Relaxed structures from a DFT study of these cases:
- (cyclopentadienyl)tris(dimethylamido)hafnium adsorbed on a full inhibitor layer of methanesulfonic acid (bound by MeSO3H + OH* → CH3SO3* + H2O; 3.4 per nm²) on amorphous SiO2 with 4.1 OH per nm²
- the reaction [CH3O3S]* + HfCp(NMe2)3 → NMe2* + [CH3O3S]Hf(C5H5)(NMe2)2 (HfCp(NMe2)3 = (cyclopentadienyl)tris(dimethylamido)hafnium) at a full inhibitor layer of methanesulfonic acid (bound by MeSO3H + OH* → CH3SO3* + H2O; 3.4 per nm²) on amorphous SiO2 with 4.1 OH per nm²
- the reaction O-H* + HfCp(NMe2)3 → O-Hf(C5H5)(NMe2)2* + HNMe2 (HfCp(NMe2)3 = (cyclopentadienyl)tris(dimethylamido)hafnium) at a full inhibitor layer of methanesulfonic acid (bound by MeSO3H + OH* → CH3SO3* + H2O; 3.4 per nm²) on amorphous SiO2 with 4.1 OH per nm²
- (cyclopentadienyl)tris(dimethylamido)hafnium adsorbed on a full inhibitor layer of methanesulfonic acid (bound by MeSO3H + OH* → CH3SO3* + H2O; 3.4 per nm²), less one molecule per cell, on amorphous SiO2 with 4.1 OH per nm²
- the reaction O-H* + HfCp(NMe2)3 → O-Hf(C5H5)(NMe2)2* + HNMe2 (HfCp(NMe2)3 = (cyclopentadienyl)tris(dimethylamido)hafnium) at a full inhibitor layer of methanesulfonic acid (bound by MeSO3H + OH* → CH3SO3* + H2O; 3.4 per nm²), less one molecule per cell, on amorphous SiO2 with 4.1 OH per nm²
- the reaction [CH3O3S]* + HfCp(NMe2)3 → NMe2* + [CH3O3S]Hf(C5H5)(NMe2)2 (HfCp(NMe2)3 = (cyclopentadienyl)tris(dimethylamido)hafnium) at a full inhibitor layer of methanesulfonic acid (bound by MeSO3H + OH* → CH3SO3* + H2O; 3.4 per nm²), less one molecule per cell, on amorphous SiO2 with 4.1 OH per nm²

They can include metastable forms and reference structures, such as a clean host or a free molecule. Learned potentials proposed many of the starting structures, and made any amorphous part.

A slab (C4H20O68S4Si29), relaxed in r2SCAN+rVV10 with the first 34 atoms held:
125
Lattice="12.0481 0 0 -0.1842 12.0409 0 0 0 27.5" pbc="T T F"
H 6.495 8.504 6
H 1.397 2.37 6.221
H 5.891 4.253 6.189
H 11.44 11.547 6.235
O 0.269 11.591 6.618
O 0.771 2.226 6.933
O 8.161 3.645 7.092
H 10.633 4.226 7.212
Si 6.606 3.958 7.436
Si 6.571 8.685 7.449
Si 0.771 0.764 7.654
O 7.192 10.182 7.743
H 2.94 4.14 7.884
Si 9.444 3.98 8.027
O 5.941 2.668 8.148
O 7.549 7.546 8.092
O 5.076 8.57 8.086
O 2.237 0.405 8.21
O 6.488 5.182 8.481
O 9.145 0.083 8.704
O 11.695 0.874 8.784
O 9.067 5.368 8.81
O 3.884 10.753 8.875
O 9.703 2.679 8.951
Si 7.654 6.183 8.968
Si 7.948 10.878 9
Si 3.326 0.06 9.347
Si 10.2 1.178 9.301
Si 4.285 9.267 9.312
O 8.806 9.659 9.647
O 2.968 8.441 9.835
O 6.863 11.426 10.101
O 5.329 9.28 10.562
O 2.308 11.819 10.685
Si 3.006 4.303 9.335
O 2.987 5.897 9.488
O 4.465 1.169 9.661
Si 5.359 2.519 9.661
O 4.377 3.752 9.987
O 1.797 3.608 10.167
O 7.34 6.441 10.531
Si 2.846 7.032 10.597
O 6.538 2.638 10.777
O 10.357 1.1 10.902
Si 9.205 9.478 11.209
O 1.417 6.806 11.343
O 10.702 10.008 11.423
O 11.744 3.282 11.598
O 4.133 7.04 11.597
Si 1.312 3.324 11.688
O 9.034 7.965 11.741
Si 7.106 11.48 11.716
O 9.055 3.169 11.755
Si 10.463 2.358 11.93
Si 4.981 8.408 11.921
O 7.939 0.87 12.048
Si 7.612 2.447 11.974
Si 7.692 7.082 11.968
Si 2.019 0.305 12.132
O 8.193 10.364 12.085
O 1.988 1.939 12.229
O 0.323 11.855 12.33
O 6.421 7.956 12.488
O 1.721 4.579 12.675
Si 11.449 10.604 12.72
O 5.874 11.292 12.745
Si 1.196 6.122 12.804
O 3.991 9.256 12.874
O 7.988 5.953 13.081
O 0.344 9.375 13.192
O 2.76 11.638 13.257
O 10.747 1.776 13.407
O 11.745 6.108 13.447
O 7.093 2.832 13.463
O 1.95 7.188 13.795
O 10.365 11.184 13.795
H 5.278 5.743 13.985
Si 3.393 10.31 13.955
Si 1.166 8.546 14.308
Si 10.233 0.617 14.404
Si 5.965 11.33 14.412
O 9.351 4.23 14.51
Si 8.633 5.659 14.53
O 8.73 1.027 14.778
Si 7.365 1.9 14.782
O 6.169 0.838 14.851
Si 11.303 6.624 14.942
O 9.71 6.807 14.944
O 2.288 9.543 14.878
O 4.566 10.736 14.949
C 4.956 5.854 15.02
O 7.238 10.542 14.97
H 4.078 6.497 15.073
H 7.135 9.599 15.176
H 0.9 2.721 15.31
H 9.77 3.822 15.295
O 6.547 7.907 15.315
O 0.029 8.002 15.33
H 4.774 4.888 15.493
O 7.446 5.668 15.684
O 11.167 0.609 15.767
S 6.232 6.648 15.937
O 11.848 5.498 16.037
O 7.32 2.883 16.083
C 0.954 2.309 16.317
H 1.605 1.438 16.356
O 10.414 2.811 16.502
S 11.39 1.792 16.804
H 1.27 3.06 17.035
O 5.231 3.366 17.245
O 5.936 6.602 17.328
H 1.376 7.558 17.344
H 2.178 5.942 17.431
S 6.499 2.729 17.455
S 11.888 5.783 17.63
C 1.398 6.587 17.831
O 6.553 1.365 17.869
O 10.816 6.682 17.921
O 11.419 1.23 18.106
H 7.527 4.737 18.115
O 11.968 4.509 18.265
H 8.511 3.28 18.513
C 7.516 3.718 18.493
H 1.532 6.704 18.906
H 7.057 3.683 19.48

A slab (C15H43HfN3O68S4Si29), relaxed in r2SCAN+rVV10 with the first 34 atoms held:
163
Lattice="12.0481 0 0 -0.1842 12.0409 0 0 0 30" pbc="T T F"
H 6.495 8.504 6
H 1.397 2.37 6.221
H 5.891 4.253 6.189
H 11.44 11.547 6.236
O 0.269 11.591 6.618
O 0.771 2.226 6.933
O 8.161 3.645 7.092
H 10.633 4.226 7.212
Si 6.606 3.958 7.436
Si 6.571 8.685 7.449
Si 0.771 0.764 7.654
O 7.192 10.182 7.744
H 2.94 4.14 7.884
Si 9.444 3.98 8.027
O 5.941 2.668 8.148
O 7.549 7.546 8.092
O 5.076 8.57 8.086
O 2.237 0.405 8.21
O 6.488 5.182 8.481
O 9.145 0.083 8.704
O 11.695 0.874 8.784
O 9.067 5.368 8.81
O 3.884 10.753 8.875
O 9.703 2.679 8.951
Si 7.654 6.183 8.968
Si 7.948 10.878 9.001
Si 3.326 0.06 9.346
Si 10.2 1.178 9.301
Si 4.285 9.267 9.312
O 8.806 9.659 9.647
O 2.968 8.441 9.835
O 6.863 11.426 10.101
O 5.329 9.28 10.562
O 2.308 11.819 10.685
Si 3.006 4.325 9.33
O 3.025 5.914 9.503
O 4.465 1.167 9.663
Si 5.346 2.522 9.651
O 4.361 3.746 9.987
O 1.781 3.655 10.154
O 7.319 6.481 10.509
Si 2.861 7.045 10.617
O 6.526 2.672 10.755
O 10.338 1.097 10.904
Si 9.275 9.481 11.176
O 1.413 6.812 11.33
O 10.775 10.011 11.35
O 11.726 3.3 11.539
O 4.139 7.066 11.63
O 9.039 3.178 11.705
Si 1.291 3.354 11.665
O 9.073 7.974 11.715
Si 7.14 11.432 11.76
Si 10.45 2.385 11.891
Si 7.601 2.455 11.933
Si 7.705 7.125 11.93
Si 4.99 8.441 11.949
O 7.874 0.877 12.034
Si 2.015 0.343 12.115
O 8.336 10.416 12.066
O 1.99 1.98 12.2
O 0.306 11.925 12.281
O 6.462 8.017 12.474
O 1.656 4.598 12.683
Si 11.476 10.643 12.657
Si 1.127 6.144 12.786
O 3.966 9.315 12.84
O 8.004 5.941 12.973
O 6.122 11.081 12.974
O 0.367 9.423 13.141
H 5.502 5.08 13.173
O 2.719 11.674 13.255
O 10.736 1.846 13.384
O 7.107 2.859 13.424
O 11.652 6.142 13.386
O 10.39 11.233 13.733
O 1.877 7.185 13.799
Si 3.359 10.338 13.947
H 3.936 5.182 14.018
C 4.983 4.896 14.111
Si 10.243 0.657 14.345
Si 1.126 8.569 14.284
H 5.073 3.861 14.426
O 9.253 4.22 14.487
Si 8.51 5.64 14.469
O 8.722 1.002 14.728
Si 7.35 1.879 14.704
Si 6.004 11.28 14.662
O 6.12 0.873 14.775
Si 11.206 6.653 14.884
O 2.247 9.557 14.857
O 4.492 10.798 14.938
O 9.598 6.763 14.957
O 5.413 7.305 14.977
O -0.092 8.054 15.238
H 0.976 2.731 15.26
H 9.738 3.871 15.258
O 7.176 5.647 15.436
S 5.607 5.945 15.38
H 9.143 10.004 15.638
O 11.178 0.68 15.716
O 6.956 10.671 15.769
O 7.249 2.863 16.028
O 11.827 5.56 15.973
C 1.001 2.35 16.281
H 10.812 10.12 16.28
H 1.639 1.471 16.369
O 10.461 2.902 16.436
C 9.768 9.908 16.523
O 5.087 5.487 16.629
H 7.152 8.057 16.617
S 11.423 1.872 16.741
H 4.926 9.149 16.683
H 9.704 8.888 16.897
H 1.304 3.121 16.985
H 4.562 11.814 17.141
H 2.255 6.089 17.21
H 1.42 7.689 17.211
H 9.43 11.77 17.279
O 7.514 0.981 17.529
S 6.877 2.282 17.46
H 8.308 7.041 17.491
S -0.076 5.882 17.554
C 7.393 7.643 17.6
C 4.669 9.612 17.627
N 9.292 10.81 17.586
O 5.474 2.366 17.67
C 1.48 6.704 17.665
O 10.91 6.78 17.895
H 6.573 6.97 17.887
C 4.47 11.014 17.864
O 11.412 1.314 18.048
Hf 6.977 10.532 17.989
H 8.793 3.396 18.234
H 7.322 4.438 18.171
O 0.031 4.615 18.202
C 7.727 3.462 18.443
H 11.206 10.756 18.501
N 7.576 8.691 18.573
H 1.673 6.812 18.732
C 4.153 8.923 18.75
C 10.157 10.602 18.768
H 4.204 7.851 18.897
H 10.019 9.579 19.107
C 3.837 11.145 19.117
H 7.509 3.231 19.483
H 3.766 0.042 19.592
H 8.704 0.978 19.616
C 3.629 9.862 19.648
H 9.889 11.288 19.564
H 8.856 7.467 19.703
C 7.994 8.136 19.837
N 7.229 11.369 19.833
C 8.044 0.516 20.349
H 7.188 7.542 20.3
H 8.276 8.92 20.537
H 3.21 9.644 20.621
H 6.011 9.799 20.561
H 7.296 1.263 20.667
C 6.486 10.72 20.902
H 8.646 0.286 21.241
H 5.678 11.367 21.269
H 7.144 10.477 21.751

A slab (C13H36HfN2O68S4Si29), relaxed in r2SCAN+rVV10 with the first 34 atoms held:
153
Lattice="12.0481 0 0 -0.1842 12.0409 0 0 0 30" pbc="T T F"
H 6.495 8.504 6
H 1.397 2.37 6.221
H 5.891 4.253 6.189
H 11.44 11.547 6.235
O 0.269 11.591 6.618
O 0.771 2.226 6.933
O 8.161 3.645 7.092
H 10.633 4.226 7.212
Si 6.606 3.958 7.436
Si 6.571 8.685 7.449
Si 0.771 0.764 7.654
O 7.192 10.182 7.744
H 2.94 4.14 7.884
Si 9.444 3.98 8.027
O 5.941 2.668 8.148
O 7.549 7.546 8.092
O 5.076 8.57 8.086
O 2.237 0.405 8.21
O 6.488 5.182 8.481
O 9.145 0.083 8.704
O 11.695 0.874 8.784
O 9.067 5.368 8.81
O 3.884 10.753 8.875
O 9.703 2.679 8.951
Si 7.654 6.183 8.968
Si 7.948 10.878 9.001
Si 3.326 0.06 9.346
Si 10.2 1.178 9.301
Si 4.285 9.267 9.312
O 8.806 9.659 9.647
O 2.968 8.441 9.835
O 6.863 11.426 10.101
O 5.329 9.28 10.562
O 2.308 11.819 10.685
Si 3.004 4.305 9.328
O 3.026 5.899 9.472
O 4.469 1.162 9.661
Si 5.35 2.517 9.65
O 4.362 3.737 9.992
O 1.78 3.622 10.147
O 7.376 6.426 10.537
Si 2.865 7.029 10.583
O 6.548 2.655 10.73
O 10.34 1.099 10.906
Si 9.251 9.489 11.192
O 1.417 6.787 11.288
O 10.739 10.042 11.408
O 11.744 3.273 11.597
O 4.146 7.047 11.591
O 9.043 3.175 11.734
Si 1.314 3.325 11.671
O 9.086 7.976 11.723
Si 7.119 11.455 11.742
Si 10.448 2.367 11.922
Si 7.59 2.47 11.945
Si 5.008 8.41 11.926
Si 7.751 7.086 11.959
Si 2.01 0.308 12.129
O 7.869 0.886 12.071
O 8.266 10.392 12.072
O 2 1.945 12.207
O 6.465 7.949 12.445
O 0.305 11.896 12.363
O 1.736 4.582 12.649
Si 11.404 10.659 12.744
Si 1.189 6.12 12.751
O 4.017 9.249 12.887
O 6.012 11.128 12.878
O 8.096 5.969 13.074
O 2.747 11.62 13.237
O 0.26 9.426 13.274
O 10.693 1.818 13.416
O 7.027 2.928 13.393
H 5.56 5.675 13.409
O 11.736 6.079 13.388
O 1.925 7.213 13.724
O 10.272 11.252 13.769
Si 3.39 10.304 13.95
H 4.103 6.277 14.242
Si 1.136 8.546 14.303
Si 10.135 0.677 14.41
C 5.026 5.707 14.353
Si 5.962 11.355 14.543
O 9.143 4.065 14.604
Si 8.61 5.577 14.553
O 6.045 0.931 14.678
Si 7.243 1.988 14.715
H 4.823 4.709 14.734
O 8.643 1.153 14.8
H 0.851 2.575 14.841
Si 11.405 6.495 14.943
O 2.281 9.522 14.86
O 4.508 10.788 14.967
O 9.809 6.539 15.077
O 6.245 7.9 15.14
H 9.73 3.753 15.324
O 0.046 7.917 15.325
O 7.069 10.771 15.513
O 7.334 5.742 15.591
S 5.973 6.563 15.564
O 11.071 0.617 15.768
H 1.634 1.246 15.769
C 1.071 2.176 15.829
H 9.628 8.643 15.827
O 0.098 5.367 15.9
O 7.012 2.902 16.07
H 1.603 2.899 16.44
O 10.661 2.906 16.493
O 4.643 3.454 16.457
H 2.822 5.464 16.64
H 9.535 10.223 16.598
S 11.601 1.823 16.656
H 2.22 7.169 16.656
O 5.367 6.346 16.841
C 9.588 9.143 16.794
H 4.396 8.887 16.914
S 5.774 2.838 17.087
C 2.243 6.214 17.175
H 10.535 8.98 17.324
S 0.604 5.614 17.423
Hf 7.215 10.27 17.511
H 4.331 11.496 17.522
H 8.108 1.387 17.629
O 5.628 1.505 17.578
H 8.924 6.639 17.612
N 8.452 8.703 17.604
C 4.856 9.348 17.773
O 11.865 1.307 17.95
O 0.693 4.326 18.025
H 6.617 4.851 17.951
O 11.823 6.63 17.989
C 4.832 10.726 18.084
H 2.662 6.353 18.171
C 8.707 7.467 18.299
C 6.429 3.861 18.355
N 8.51 11.581 18.424
C 8.522 0.969 18.544
H 9.486 1.459 18.724
H 7.334 3.388 18.73
H 5.851 7.642 18.768
C 5.636 8.696 18.75
H 7.848 7.189 18.908
H 9.581 7.556 18.958
H 5.665 3.901 19.13
C 5.592 10.923 19.263
H 7.856 1.245 19.382
H 9.537 10.041 19.44
C 9.361 11.114 19.511
H 10.329 11.629 19.491
C 6.093 9.667 19.672
H 5.776 11.873 19.742
H 6.739 9.485 20.519
H 8.904 11.314 20.495

A slab (C4H20O68S4Si29), relaxed in r2SCAN+rVV10 with the first 34 atoms held:
125
Lattice="12.0481 0 0 -0.1842 12.0409 0 0 0 27.5" pbc="T T F"
H 6.495 8.504 6
H 1.397 2.37 6.221
H 5.891 4.253 6.189
H 11.44 11.547 6.235
O 0.269 11.591 6.618
O 0.771 2.226 6.933
O 8.161 3.645 7.092
H 10.633 4.226 7.212
Si 6.606 3.958 7.436
Si 6.571 8.685 7.449
Si 0.771 0.764 7.654
O 7.192 10.182 7.743
H 2.94 4.14 7.884
Si 9.444 3.98 8.027
O 5.941 2.668 8.148
O 7.549 7.546 8.092
O 5.076 8.57 8.086
O 2.237 0.405 8.21
O 6.488 5.182 8.481
O 9.145 0.083 8.704
O 11.695 0.874 8.784
O 9.067 5.368 8.81
O 3.884 10.753 8.875
O 9.703 2.679 8.951
Si 7.654 6.183 8.968
Si 7.948 10.878 9
Si 3.326 0.06 9.347
Si 10.2 1.178 9.301
Si 4.285 9.267 9.312
O 8.806 9.659 9.647
O 2.968 8.441 9.835
O 6.863 11.426 10.101
O 5.329 9.28 10.562
O 2.308 11.819 10.685
Si 3.008 4.295 9.329
O 3.014 5.891 9.455
O 4.469 1.164 9.659
Si 5.357 2.516 9.656
O 4.373 3.743 9.989
O 1.795 3.603 10.155
O 7.335 6.443 10.531
Si 2.858 7.02 10.566
O 6.549 2.643 10.748
O 10.343 1.099 10.906
Si 9.188 9.484 11.219
O 1.412 6.799 11.269
O 10.675 10.02 11.483
O 11.733 3.278 11.567
O 4.136 7.025 11.578
Si 1.3 3.314 11.673
O 9.017 7.971 11.749
Si 7.087 11.488 11.716
O 9.044 3.173 11.77
Si 10.454 2.363 11.928
Si 4.977 8.394 11.913
Si 7.592 2.459 11.969
Si 7.687 7.071 11.973
Si 2.006 0.289 12.137
O 7.912 0.88 12.055
O 8.166 10.365 12.092
O 1.967 1.925 12.217
O 0.316 11.827 12.355
O 6.405 7.928 12.51
O 1.697 4.584 12.642
Si 1.175 6.128 12.725
O 5.845 11.292 12.731
Si 11.399 10.625 12.791
O 3.984 9.23 12.873
O 8.021 5.934 13.068
O 11.695 6.161 13.3
O 0.226 9.38 13.348
O 2.745 11.604 13.257
O 10.754 1.811 13.413
O 7.015 2.875 13.425
O 1.923 7.184 13.727
O 10.323 11.26 13.848
Si 3.376 10.277 13.956
Si 1.138 8.493 14.347
Si 10.171 0.71 14.428
Si 5.928 11.373 14.395
Si 8.587 5.601 14.535
H 4.979 6.505 14.454
O 9.21 4.12 14.587
O 8.656 1.127 14.736
O 6.08 0.887 14.8
Si 7.269 1.962 14.761
Si 11.328 6.496 14.858
O 2.281 9.491 14.881
O 4.564 10.702 14.939
O 9.741 6.657 15.008
O 7.24 10.673 14.985
H 7.214 9.712 15.143
O 0.065 7.823 15.38
O 7.125 8.061 15.377
H 9.609 3.884 15.452
C 4.947 6.615 15.537
O 7.354 5.674 15.641
O 11.926 5.19 15.685
O 11.023 0.828 15.838
H 4.33 7.466 15.822
H 4.616 5.698 16.022
O 7.182 2.904 16.087
S 6.568 6.957 16.12
H 9.473 10.472 16.544
H 0.98 2.892 16.614
H 11.242 10.314 16.867
O 10.399 3.836 17.006
O 5.134 3.781 17.084
S 11.582 4.652 17.143
C 10.295 10.719 17.216
S 10.606 0.435 17.335
S 6.221 2.888 17.371
C 0.928 3.626 17.414
H 1.819 4.249 17.452
O 6.588 6.986 17.542
O 9.317 0.979 17.619
O 5.939 1.541 17.739
O 11.733 0.789 18.136
O 11.554 5.75 18.053
H 7.541 4.639 18.198
H 10.076 10.359 18.22
H 0.758 3.117 18.361
C 7.322 3.625 18.522
H 8.217 3.008 18.568
H 6.799 3.633 19.477

A slab (C15H43HfN3O68S4Si29), relaxed in r2SCAN+rVV10 with the first 34 atoms held:
163
Lattice="12.0481 0 0 -0.1842 12.0409 0 0 0 30" pbc="T T F"
H 6.495 8.504 6
H 1.397 2.37 6.221
H 5.891 4.253 6.189
H 11.44 11.547 6.236
O 0.269 11.591 6.618
O 0.771 2.226 6.933
O 8.161 3.645 7.092
H 10.633 4.226 7.212
Si 6.606 3.958 7.436
Si 6.571 8.685 7.449
Si 0.771 0.764 7.654
O 7.192 10.182 7.744
H 2.94 4.14 7.884
Si 9.444 3.98 8.027
O 5.941 2.668 8.148
O 7.549 7.546 8.092
O 5.076 8.57 8.086
O 2.237 0.405 8.21
O 6.488 5.182 8.481
O 9.145 0.083 8.704
O 11.695 0.874 8.784
O 9.067 5.368 8.81
O 3.884 10.753 8.875
O 9.703 2.679 8.951
Si 7.654 6.183 8.968
Si 7.948 10.878 9.001
Si 3.326 0.06 9.346
Si 10.2 1.178 9.301
Si 4.285 9.267 9.312
O 8.806 9.659 9.647
O 2.968 8.441 9.835
O 6.863 11.426 10.101
O 5.329 9.28 10.562
O 2.308 11.819 10.685
Si 3.004 4.292 9.334
O 2.978 5.886 9.479
O 4.475 1.167 9.665
Si 5.362 2.522 9.662
O 4.383 3.754 9.988
O 1.808 3.555 10.148
O 7.3 6.468 10.518
Si 2.842 7.023 10.591
O 6.565 2.665 10.766
O 10.335 1.088 10.905
Si 9.212 9.486 11.215
O 1.427 6.775 11.347
O 10.703 9.993 11.493
O 11.77 3.243 11.603
O 4.148 7.03 11.572
Si 1.35 3.289 11.684
O 9.007 7.971 11.722
Si 7.096 11.472 11.713
O 9.08 3.148 11.898
Si 7.649 7.121 11.947
Si 4.958 8.41 11.913
O 7.915 0.87 12.039
Si 10.508 2.309 11.951
Si 7.591 2.438 11.993
O 8.201 10.38 12.087
Si 2.026 0.269 12.151
O 2.002 1.901 12.234
O 0.332 11.805 12.331
O 6.401 8.003 12.521
O 1.797 4.542 12.632
O 5.863 11.282 12.737
Si 1.251 6.072 12.817
Si 11.466 10.575 12.795
O 3.972 9.236 12.877
O 7.907 5.993 13.057
O 0.32 9.34 13.305
O 2.787 11.593 13.251
O 10.794 1.747 13.431
O 7.034 2.822 13.475
O 11.811 5.984 13.464
H 9.22 3.903 13.624
O 1.991 7.171 13.767
O 10.4 11.19 13.886
Si 3.371 10.267 13.98
Si 10.22 0.631 14.445
Si 1.18 8.46 14.37
Si 5.956 11.296 14.397
O 9.196 4.281 14.516
Si 8.609 5.782 14.491
O 8.698 1.058 14.695
H 5.398 7.324 14.708
Si 7.317 1.877 14.783
O 9.754 6.873 14.786
O 6.128 0.805 14.858
O 2.309 9.472 14.919
O 7.27 10.561 14.909
H 0.036 3.67 14.973
Si 11.335 6.469 14.97
O 4.582 10.665 14.957
H 7.308 9.69 15.344
O 1.083 0.017 15.395
O 0.077 7.856 15.389
O 7.467 5.84 15.691
O 2.718 4.919 15.829
C 5.261 7.183 15.779
O 10.885 0.797 15.949
H 4.37 2.639 15.859
C 11.705 3.893 15.972
H 4.685 6.287 15.996
H 2.666 2.136 16.07
O 7.236 2.805 16.137
H 10.738 3.392 16.075
N 11.598 5.326 16.163
H 4.787 8.058 16.222
O 7.607 8.238 16.187
H 11.106 10.093 16.309
S 0.192 0.201 16.509
S 6.854 7.05 16.502
C 3.537 2.575 16.555
H 0.34 3.472 16.708
S 3.095 4.21 17.018
C 11.52 10.684 17.124
H 3.823 2.01 17.438
C 11.269 5.733 17.524
H 0.349 10.193 17.543
O 8.011 0.945 17.563
O 0.593 1.033 17.597
S 7.362 2.218 17.63
H 11.303 6.821 17.611
H 9.421 3.301 17.847
O 4.209 4.837 17.789
H 10.262 5.412 17.821
O 6.788 6.634 17.865
H 10.772 10.867 17.894
O 2.031 4.078 18.065
H 8.028 4.408 18.137
H 3.5 8.619 18.072
O 6.077 2.326 18.242
H -0.057 5.321 18.231
C 8.445 3.418 18.314
H 1.161 8.245 18.429
H 4.704 7.556 18.822
C 3.759 8.071 18.992
N 2.702 7.141 19.339
H 0.535 3.074 19.44
H 8.503 3.209 19.382
C 1.434 7.837 19.415
H 6.138 4.723 19.498
Hf 3.013 5.171 19.731
H 0.638 7.164 19.729
H 3.914 8.826 19.779
H 1.479 8.682 20.119
C 0.287 3.624 20.345
H 11.293 3.97 20.261
C 5.454 4.725 20.33
H 4.743 2.615 20.383
N 1.186 4.739 20.558
C 4.686 3.619 20.777
H 5.477 6.85 20.968
C 5.082 5.852 21.082
H 0.317 2.921 21.193
H 11.832 5.766 21.746
C 3.859 4.069 21.835
C 0.831 5.43 21.782
H 1.444 6.321 21.932
C 4.091 5.45 22.013
H 3.152 3.469 22.388
H 0.936 4.789 22.673
H 3.614 6.087 22.741

A slab (C5H23NO65S3Si29), relaxed in r2SCAN+rVV10 with the first 34 atoms held:
126
Lattice="12.0481 0 0 -0.1842 12.0409 0 0 0 30" pbc="T T F"
H 6.495 8.504 6
H 1.397 2.37 6.221
H 5.891 4.253 6.189
H 11.44 11.547 6.235
O 0.269 11.591 6.618
O 0.771 2.226 6.933
O 8.161 3.645 7.092
H 10.633 4.226 7.212
Si 6.606 3.958 7.436
Si 6.571 8.685 7.449
Si 0.771 0.764 7.654
O 7.192 10.182 7.744
H 2.94 4.14 7.884
Si 9.444 3.98 8.027
O 5.941 2.668 8.148
O 7.549 7.546 8.092
O 5.076 8.57 8.086
O 2.237 0.405 8.21
O 6.488 5.182 8.481
O 9.145 0.083 8.704
O 11.695 0.874 8.784
O 9.067 5.368 8.81
O 3.884 10.753 8.875
O 9.703 2.679 8.951
Si 7.654 6.183 8.968
Si 7.948 10.878 9.001
Si 3.326 0.06 9.346
Si 10.2 1.178 9.301
Si 4.285 9.267 9.312
O 8.806 9.659 9.647
O 2.968 8.441 9.835
O 6.863 11.426 10.101
O 5.329 9.28 10.562
O 2.308 11.819 10.685
Si 3.008 4.3 9.333
O 2.988 5.892 9.484
O 4.471 1.167 9.663
Si 5.357 2.52 9.657
O 4.382 3.752 9.988
O 1.806 3.579 10.152
O 7.329 6.45 10.527
Si 2.844 7.03 10.595
O 6.563 2.649 10.752
O 10.338 1.084 10.903
Si 9.212 9.489 11.214
O 1.411 6.803 11.325
O 10.697 10.021 11.479
O 11.757 3.254 11.58
O 4.139 7.034 11.586
Si 1.333 3.309 11.681
O 9.028 7.974 11.727
Si 7.098 11.477 11.714
Si 10.494 2.324 11.925
O 9.072 3.163 11.851
Si 4.975 8.404 11.921
O 7.936 0.871 12.04
Si 7.596 2.437 11.971
Si 7.68 7.107 11.958
Si 2.018 0.281 12.147
O 8.188 10.369 12.087
O 1.99 1.919 12.227
O 0.319 11.836 12.36
O 6.419 7.977 12.504
O 1.733 4.576 12.639
O 5.867 11.312 12.743
Si 1.183 6.116 12.788
Si 11.438 10.6 12.795
O 3.994 9.258 12.864
O 7.997 5.987 13.069
O 0.282 9.365 13.313
O 2.755 11.603 13.265
O 10.752 1.792 13.42
O 7.045 2.841 13.445
O 11.724 6.065 13.403
H 9.264 3.845 13.622
O 1.922 7.177 13.782
O 10.335 11.228 13.838
Si 3.376 10.271 13.972
Si 10.198 0.664 14.43
Si 1.14 8.503 14.39
Si 5.941 11.337 14.407
O 9.292 4.228 14.51
Si 8.644 5.708 14.514
O 8.683 1.093 14.748
H 11.926 3.68 14.672
Si 7.297 1.921 14.776
O 6.121 0.845 14.864
O 2.32 9.467 14.895
O 4.568 10.708 14.95
Si 11.375 6.467 14.977
O 9.766 6.773 14.966
O 7.239 10.585 14.97
H 7.138 9.644 15.205
O 0.042 7.884 15.405
O 6.663 8.025 15.614
H 1.337 3.789 15.677
C 0.248 3.925 15.665
O 7.452 5.722 15.666
O 10.975 0.833 15.868
N 11.93 5.28 16.034
O 7.193 2.94 16.054
O 0.284 10.985 16.094
H 4.784 6.079 16.248
H 9.631 10.302 16.301
H 11.871 3.204 16.368
S 6.941 6.944 16.526
S 11.394 11.761 16.849
H 9.803 2.977 17.035
C 5.424 6.28 17.104
C 9.971 10.787 17.215
C 0.212 5.604 17.413
H 8.99 4.507 17.526
S 7.544 2.654 17.583
H 1.289 5.497 17.596
O 7.844 7.161 17.61
H 9.2 11.435 17.629
O 7.705 1.241 17.749
C 9.109 3.445 17.73
H 5.639 5.374 17.667
H -0.072 6.628 17.652
H 4.987 7.046 17.741
H 10.285 10.038 17.94
O 12.001 0.435 18.006
H 11.74 4.931 18.103
O 6.575 3.369 18.35
H 9.431 3.286 18.758
